Relaxed point defects in Br5YAsAgCa2 (P3m1)

Each is one defect in a periodic cell, named by the atoms that it adds and removes. Nearby atoms may have rearranged, and its site needn't be the most stable one. Unless it was free, the lattice is the bulk crystal's, which may come from another functional.

One Br vacancy (Ag14As14Br69Ca28Y14), relaxed in r2SCAN+rVV10:
139
Lattice="-10.5406 -3.6514 0 8.4325 -7.3028 0 0 0 38.2796" pbc="T T T"
Y -4.217 -7.299 1.65
Y -0.004 -7.304 1.654
Y 4.22 -7.304 1.65
Y -2.108 -3.651 1.658
Y 2.106 -3.654 1.65
Y -6.324 -3.647 1.654
Y 0.004 -0.003 1.654
As 0 -9.737 3.139
As -6.328 -6.079 3.119
As -2.111 -6.089 3.13
As 2.104 -6.092 3.119
As 6.332 -6.086 3.119
As -4.218 -2.43 3.13
As 0.004 -2.435 3.13
Y -2.112 -8.518 4.93
Y 2.112 -8.517 4.93
Y -8.432 -4.873 4.93
Y -4.23 -4.854 4.918
Y -0.005 -4.888 4.918
Y 4.216 -4.869 4.894
Y -2.089 -1.212 4.918
As -4.228 -7.29 6.339
As 4.233 -7.298 6.339
As -2.108 -3.651 6.349
As 2.103 -3.668 6.339
As -0.006 -7.316 6.415
As -10.526 -3.649 6.415
As -6.333 -3.64 6.415
Ag 0 -9.737 7.255
Ag -6.357 -6.124 7.254
Ag -2.16 -6.069 7.269
Ag 2.158 -6.094 7.254
Ag 6.307 -6.038 7.254
Ag 0.012 -2.487 7.269
Ag -4.176 -2.398 7.269
Ag -4.294 -7.254 8.972
Ag 4.297 -7.26 8.972
Ag -0.005 -6.796 8.955
Ag -5.883 -3.901 8.955
Ag -2.108 -3.651 8.995
Ag 2.104 -3.743 8.972
Ag -0.437 -0.258 8.955
Br -6.401 -6.1 10.333
Br -2.171 -6.091 10.317
Br 2.159 -6.145 10.333
Br 6.35 -6.012 10.333
Br 0.036 -2.486 10.317
Br -4.189 -2.377 10.317
Br -2.084 -8.53 13.313
Br 2.088 -8.536 13.313
Br -4.227 -4.861 13.309
Br -0.001 -4.881 13.309
Br 4.216 -4.869 13.301
Br -8.436 -4.843 13.313
Br -2.097 -1.212 13.309
Ca -4.213 -7.304 14.838
Ca 4.214 -7.305 14.838
Ca -2.108 -3.651 14.845
Ca 2.107 -3.648 14.838
Ca 0.002 -7.302 14.879
Ca 8.431 -7.302 14.879
Ca -6.324 -3.654 14.879
Br -6.324 -6.099 16.429
Br -2.119 -6.083 16.432
Br 2.119 -6.079 16.429
Br 6.313 -6.079 16.429
Br -4.208 -2.427 16.432
Br 0.003 -2.445 16.432
Br 0 -9.737 16.457
Br -2.109 -8.52 19.549
Br 2.109 -8.519 19.549
Br -8.432 -4.869 19.549
Br -4.218 -4.868 19.547
Br 0.001 -4.87 19.547
Br 4.216 -4.869 19.549
Br -2.107 -1.216 19.547
Ca -4.217 -7.302 21.095
Ca 0 -7.303 21.096
Ca 4.217 -7.302 21.095
Ca -6.324 -3.651 21.096
Ca -2.108 -3.651 21.092
Ca 2.108 -3.652 21.095
Ca 0 0 21.096
Br 0 -9.737 22.674
Br -6.325 -6.086 22.674
Br -2.109 -6.084 22.673
Br 2.108 -6.086 22.674
Br 6.325 -6.085 22.674
Br -4.215 -2.435 22.673
Br -0.001 -2.435 22.673
Br -2.108 -8.52 25.789
Br 2.108 -8.52 25.789
Br -8.433 -4.869 25.789
Br -4.216 -4.869 25.789
Br 0 -4.869 25.789
Br 4.216 -4.869 25.789
Br -2.108 -1.217 25.789
Ca -4.216 -7.303 27.336
Ca 0 -7.303 27.336
Ca 4.216 -7.303 27.336
Ca -6.324 -3.651 27.336
Ca -2.108 -3.651 27.335
Ca 2.108 -3.651 27.336
Ca 0 0 27.336
Br 0 -9.737 28.914
Br -6.324 -6.086 28.914
Br -2.108 -6.086 28.914
Br 2.108 -6.086 28.914
Br 6.324 -6.086 28.914
Br -4.216 -2.434 28.914
Br 0 -2.434 28.914
Br -2.108 -8.52 32.024
Br 2.108 -8.52 32.024
Br -8.432 -4.869 32.024
Br -4.216 -4.869 32.024
Br 0 -4.868 32.024
Br 4.216 -4.869 32.024
Br -2.108 -1.217 32.024
Ca -4.216 -7.303 33.571
Ca 0 -7.303 33.57
Ca 4.216 -7.303 33.571
Ca -6.324 -3.651 33.57
Ca -2.108 -3.651 33.57
Ca 2.108 -3.651 33.571
Ca 0 0 33.57
Br 0 -9.737 35.147
Br -6.324 -6.085 35.148
Br -2.108 -6.086 35.148
Br 2.108 -6.086 35.148
Br 6.325 -6.086 35.148
Br -4.216 -2.434 35.148
Br 0 -2.434 35.148
Br -2.106 -8.522 38.219
Br 2.106 -8.521 38.219
Br -8.432 -4.866 38.219
Br -4.215 -4.865 38.219
Br -0.004 -4.869 38.219
Br 4.216 -4.869 38.216
Br -2.106 -1.22 38.219
